Relaxed structures: Mg on InAs(110)

The contact is strained to fit the semiconductor's face, in one or more orientations, and the learned potential PET-MAD chose the terminations. DFT then relaxed each cell, with the semiconductor's middle held.

A periodic cell with two interfaces (As54In45Mg64), relaxed in r2SCAN:
163
Lattice="4.319 6.1079 0 -12.9569 6.1079 0 1.9683 1.2369 39.8286" pbc="T T T"
As -2.16 1.527 1.08
In -8.638 6.108 1.08
In -4.319 6.108 1.08
In 0 6.108 1.08
In 4.319 6.108 1.08
As -10.797 7.635 1.08
As -6.478 7.635 1.08
As -2.159 7.635 1.08
In -2.16 3.054 3.239
In 2.159 3.054 3.239
As -8.638 4.581 3.239
As -4.319 4.581 3.239
As 0 4.581 3.239
In -6.478 9.162 3.239
In -2.159 9.162 3.239
As -8.638 10.689 3.239
As -2.159 1.527 5.399
In -8.638 6.108 5.399
In -4.319 6.108 5.399
In 0 6.108 5.399
In 4.319 6.108 5.399
As -10.797 7.635 5.399
As -6.478 7.635 5.399
As -2.16 7.635 5.399
As -8.643 4.557 7.518
As 0.004 4.564 7.531
In -6.526 9.2 7.535
In -2.13 9.205 7.525
In -2.159 3.043 7.578
In 2.136 2.993 7.601
As -4.295 4.626 7.58
As -8.699 10.683 7.558
In 0.045 6.182 9.61
In -8.723 6.083 9.657
In 4.257 6.091 9.742
In -4.268 6.246 9.696
As -10.863 7.58 9.739
As -6.533 7.682 9.735
As -2.093 7.752 9.699
As -2.158 1.608 9.772
Mg -2.229 3.233 11.793
Mg 2.015 2.816 11.928
As 0.043 4.737 11.872
As -8.907 10.614 11.861
As -4.252 10.689 11.862
In -6.549 9.266 12.011
As -4.261 5.009 12.111
In -2.061 9.093 12.082
Mg -6.56 6.289 12.189
Mg -1.9 6.251 12.803
Mg 2.141 5.865 13.205
As -2.337 2.183 14.188
Mg -8.961 5.777 14.227
Mg -0.085 3.64 14.294
In -11.373 7.398 14.495
In -7.869 10.695 14.514
In -6.825 7.817 14.582
Mg -0.57 8.526 14.608
Mg -4.494 5.995 14.867
As -1.902 6.328 15.404
As 2.144 4.577 15.648
Mg 3.199 6.943 16.196
Mg -9.157 8.508 16.186
Mg -2.345 3.786 16.435
As -4.507 10.35 16.387
As -4.958 4.094 16.691
Mg 0.134 5.897 17.011
Mg -2.675 8.444 16.974
Mg -6.647 11.93 17.032
Mg -6.886 5.842 17.063
Mg 0.96 2.668 17.174
Mg -6.228 8.694 17.393
Mg 2.582 4.815 18.59
Mg 1.677 7.928 18.918
Mg -3.471 4.948 19.033
Mg -9.597 7.747 19.056
Mg -4.675 10.826 19.174
Mg -0.559 4.011 19.396
Mg 4.568 6.904 19.497
Mg -1.18 7.055 19.583
Mg -4.049 7.827 19.562
Mg -7.703 10.004 19.748
Mg -1.844 10.014 19.771
Mg -6.869 6.942 19.93
Mg 1.79 3.028 21.104
Mg 1.135 6.061 21.311
Mg -6.278 12.154 21.537
Mg 0.418 9.085 21.587
Mg -5.578 9.041 21.778
Mg -4.75 5.952 21.89
Mg -0.974 2.085 22.007
Mg -1.751 5.18 21.98
Mg 3.808 5.111 22.204
Mg -2.526 8.197 22.229
Mg -7.769 5.122 22.288
Mg -8.569 8.168 22.358
Mg 0.794 4.231 23.675
Mg -0.163 7.202 24.027
Mg -6.943 10.479 24.045
Mg 1.286 1.331 24.101
Mg -5.532 4.042 24.285
Mg -6.383 7.203 24.297
Mg -2.313 3.2 24.463
Mg -4.188 9.3 24.505
Mg -3.393 6.328 24.586
Mg 2.843 6.268 24.868
Mg -9.028 6.085 25.212
Mg -9.435 9.263 25.196
As -1.21 5.38 25.67
Mg 1.034 4.296 26.671
As -4.405 7.72 26.709
Mg -6.153 10.03 26.976
Mg -2.948 10.048 27.201
Mg -6.942 6.93 27.391
Mg -10.941 7.3 27.465
As -0.289 9.214 27.546
Mg -1.809 7.117 27.591
Mg 1.806 7.249 27.594
Mg -2.207 4.139 27.695
As -8.617 9.017 27.826
As -0.225 2.492 28.141
Mg -4.421 7.478 29.343
In -4.534 10.343 29.8
As 1.843 5.938 29.928
Mg -8.745 7.518 29.927
In -8.849 10.692 29.941
In -4.574 4.109 30.027
As -2.359 5.809 29.958
As -6.586 5.992 30.015
As -6.562 12.128 29.951
In -0.058 4.133 30.19
In 1.931 7.266 32.207
As -8.806 8.971 32.169
As -4.444 8.961 32.211
In -2.345 7.317 32.261
In -11.014 7.351 32.281
In -6.573 7.411 32.346
As -0.194 8.854 32.279
As -0.24 2.714 32.363
In -4.51 4.291 34.43
In -0.191 4.291 34.43
As -6.67 5.818 34.43
As -2.351 5.818 34.43
As 1.968 5.818 34.43
In -8.829 10.399 34.43
In -4.51 10.399 34.43
As -6.67 11.926 34.43
As -0.191 2.764 36.589
In -10.989 7.345 36.589
In -6.67 7.345 36.589
In -2.351 7.345 36.589
In 1.968 7.345 36.589
As -8.829 8.872 36.589
As -4.51 8.872 36.589
As -0.191 8.872 36.589
In -4.51 4.291 38.749
In -0.191 4.291 38.749
As -6.67 5.818 38.749
As -2.351 5.818 38.749
As 1.968 5.818 38.749
In -8.829 10.399 38.749
In -4.51 10.399 38.749
As -6.67 11.926 38.749

A periodic cell with two interfaces (As57In52Mg85), relaxed in r2SCAN:
194
Lattice="0 6.1079 0 -17.2759 0 0 -8.0449 -2.1406 46.5456" pbc="T T T"
In -17.276 0 1.08
In -12.957 0 1.08
In -8.638 0 1.08
In -4.319 0 1.08
As -15.116 1.527 1.08
As -10.797 1.527 1.08
As -6.478 1.527 1.08
As -2.159 1.527 1.08
In -15.116 3.054 3.239
In -10.797 3.054 3.239
In -6.478 3.054 3.239
In -2.159 3.054 3.239
As -17.276 4.581 3.239
As -12.957 4.581 3.239
As -8.638 4.581 3.239
As -4.319 4.581 3.239
In -17.276 0 5.399
In -12.957 0 5.399
In -8.638 0 5.399
In -4.319 0 5.399
As -15.116 1.527 5.399
As -10.797 1.527 5.399
As -6.478 1.527 5.399
As -2.159 1.527 5.399
In -15.266 3.058 7.502
In -2.092 3.067 7.528
As -4.284 4.514 7.479
In -10.678 3.026 7.641
In -6.451 2.97 7.642
As -12.957 4.52 7.577
As -17.308 4.687 7.56
As -8.575 4.627 7.673
In -3.973 -0.174 9.637
In -13.302 0.179 9.56
As -6.212 1.41 9.798
As -15.398 1.737 9.755
As -2.102 1.788 9.819
In -17.406 -0.166 9.91
Mg -13.31 3.174 10.016
As -11.037 1.658 10.065
In -8.36 -0.392 10.216
Mg -4.292 2.382 11.406
In -7.868 2.99 11.488
As -13.491 4.855 11.951
Mg -18.286 2.003 12.278
Mg -11.27 3.232 12.305
In -3.222 5.119 12.281
Mg -16.123 -0.544 12.374
Mg -11.32 0.177 12.383
In -7.74 0.367 13.112
In -5.753 4.274 13.312
As -18.26 4.299 13.518
As -3.296 1.348 13.679
As -9.775 4.723 13.805
Mg -14.38 3.292 13.962
As -16.268 1.438 14.086
As -12.252 1.747 14.286
Mg -8.037 2.936 14.517
Mg -18.563 2.227 15.272
Mg -3.119 5.203 15.309
Mg -5.037 2.139 15.489
Mg -17.101 -0.632 15.581
Mg -14.262 0.779 15.623
Mg -10.725 0.153 15.709
In -11.113 3.388 16.045
In -6.217 5.176 15.997
As -14.667 4.424 16.408
As -8.8 1.637 16.638
Mg -19.157 0.173 18.068
Mg -16.39 1.595 18.165
Mg -13.477 2.928 18.249
Mg -19.234 3.238 18.158
Mg -7.476 3.288 18.196
Mg -4.609 4.731 18.337
Mg -13.421 -0.067 18.37
Mg -7.562 0.137 18.396
In -4.723 1.682 18.393
Mg -16.378 4.634 18.443
Mg -10.68 1.584 18.54
Mg -10.57 4.683 18.53
Mg -20.187 1.561 20.805
Mg -5.803 3.153 20.849
Mg -20.17 4.614 20.848
Mg -17.377 0.045 20.906
Mg -5.767 0.083 20.86
Mg -14.548 1.591 20.869
Mg -17.371 3.065 20.884
Mg -11.651 3.163 20.948
Mg -8.665 4.709 20.863
Mg -11.628 0.123 21.027
Mg -8.738 1.677 20.967
Mg -14.505 4.646 20.968
Mg -4.752 1.592 23.386
Mg -4.754 4.636 23.427
Mg -19.155 -0.016 23.464
Mg -13.4 0.153 23.525
Mg -7.668 0.16 23.453
Mg -16.318 1.501 23.514
Mg -10.529 1.687 23.545
Mg -19.151 3.031 23.459
Mg -13.387 3.208 23.458
Mg -7.648 3.214 23.475
Mg -10.53 4.737 23.483
Mg -16.296 4.548 23.587
Mg -5.823 -0.006 25.918
Mg -5.774 3.025 25.926
Mg -20.191 1.463 25.967
Mg -14.411 1.867 25.981
Mg -20.184 4.492 25.977
Mg -14.325 -1.188 26.092
Mg -11.484 0.149 26.117
Mg -8.684 1.67 26.114
Mg -11.544 3.215 26.117
Mg -8.71 4.722 26.085
Mg -17.373 -0.056 26.223
Mg -17.357 2.986 26.292
Mg -21.299 -0.081 28.308
Mg -6.835 1.371 28.547
Mg -21.35 2.863 28.473
Mg -6.652 4.426 28.492
Mg -12.643 1.483 28.573
Mg -15.736 4.264 28.592
Mg -15.681 1.228 28.678
Mg -9.575 3.183 28.801
Mg -12.619 4.532 28.791
Mg -9.857 0.192 28.934
Mg -18.715 4.463 28.929
Mg -18.68 1.468 29.032
As -14.276 2.882 30.37
As -8.163 -1.157 30.508
As -21.222 4.563 30.549
As -16.914 -0.192 30.602
Mg -21.918 1.109 30.929
As -11.975 -0.118 30.987
Mg -11.675 2.597 31.082
Mg -16.896 3.031 31.159
Mg -8.381 1.665 31.303
Mg -14.438 -0.806 31.636
Mg -19.207 -0.309 31.916
In -19.646 2.686 31.972
Mg -6.103 4.155 32.032
Mg -9.992 -1.21 32.33
As -6.26 1.608 32.885
As -10.263 2.429 33.258
Mg -12.198 0.672 33.649
In -16.546 1.404 33.621
Mg -21.141 1.147 34.204
In -20.968 4.121 34.323
As -14.516 -0.356 34.355
Mg -7.918 3.001 34.414
As -18.696 -0.234 34.532
In -6.437 -0.62 34.554
Mg -16.649 4.231 34.765
In -11.35 4.404 35.11
In -14.504 1.042 36.748
As -21.059 2.548 36.693
As -12.228 2.464 36.748
In -10.17 0.671 36.764
As -16.652 2.581 36.778
In -23.21 0.863 36.874
In -18.833 1.089 36.887
As -8.11 2.365 36.874
As -14.476 -0.554 38.908
As -23.16 -0.644 39.027
As -18.829 -0.585 38.953
In -12.362 3.923 38.977
In -8.069 3.941 38.975
In -20.996 3.98 38.977
In -16.636 4.023 39.002
As -10.224 -0.659 39.052
In -23.161 0.913 41.147
In -18.842 0.913 41.147
In -14.523 0.913 41.147
In -10.204 0.913 41.147
As -21.002 2.44 41.147
As -16.683 2.44 41.147
As -12.364 2.44 41.147
As -8.045 2.44 41.147
As -23.161 -0.614 43.306
As -18.842 -0.614 43.306
As -14.523 -0.614 43.306
As -10.204 -0.614 43.306
In -21.002 3.967 43.306
In -16.683 3.967 43.306
In -12.364 3.967 43.306
In -8.045 3.967 43.306
In -23.161 0.913 45.466
In -18.842 0.913 45.466
In -14.523 0.913 45.466
In -10.204 0.913 45.466
As -21.002 2.44 45.466
As -16.683 2.44 45.466
As -12.364 2.44 45.466
As -8.045 2.44 45.466
